Relaxed point defects in Mg14AlSb (P-6m2)

Each is one defect in a periodic cell, named by the atoms that it adds and removes. Nearby atoms may have rearranged, and its site needn't be the most stable one. Unless it was free, the lattice is the bulk crystal's, which may come from another functional.

One interstitial H atom (Al3HMg42Sb3), relaxed in r2SCAN with the lattice free:
49
Lattice="0 0 10.315 9.454 5.4583 0 -9.454 5.4583 0" pbc="T T T"
Al -6.31 3.644 0.008
Mg -3.151 3.639 0.006
Al 0.002 3.627 0.008
Mg 3.155 3.639 0.006
Mg -4.723 6.368 0.006
Mg -1.573 6.365 0.006
Mg 1.578 6.365 0.006
Mg 4.727 6.368 0.006
Al -3.139 9.102 0.008
Mg -4.728 2.73 2.527
Mg -1.58 2.724 2.525
Mg 1.584 2.724 2.525
Mg -9.452 5.458 2.505
Mg -6.301 5.465 2.525
Mg 0.002 5.453 2.527
Mg 6.306 5.465 2.525
Mg -4.721 8.189 2.527
Mg -1.566 8.183 2.525
Mg 1.571 8.183 2.525
Mg -3.149 5.458 2.578
Mg 3.154 5.458 2.578
Mg -1.646 0.951 5.135
Mg -7.804 6.409 5.135
Mg 0.002 9.013 5.135
Sb 0.002 3.563 5.175
Sb -6.366 3.676 5.175
Mg -3.185 3.655 5.164
Mg 3.189 3.655 5.164
Mg -1.57 6.328 5.164
Mg 1.575 6.328 5.164
Mg -4.692 6.39 5.164
Mg 4.697 6.39 5.164
Sb -3.084 9.134 5.175
H -9.452 5.458 5.65
Mg -9.452 5.458 7.726
Mg -3.149 5.458 7.747
Mg 3.154 5.458 7.747
Mg -4.731 2.732 7.801
Mg -1.584 2.728 7.799
Mg 1.588 2.728 7.799
Mg -6.296 5.467 7.799
Mg 0.002 5.45 7.801
Mg 6.3 5.467 7.799
Mg -4.718 8.19 7.801
Mg -1.568 8.178 7.799
Mg 1.572 8.178 7.799
Mg -1.575 0.91 10.303
Mg -7.875 6.368 10.303
Mg 0.002 9.095 10.303
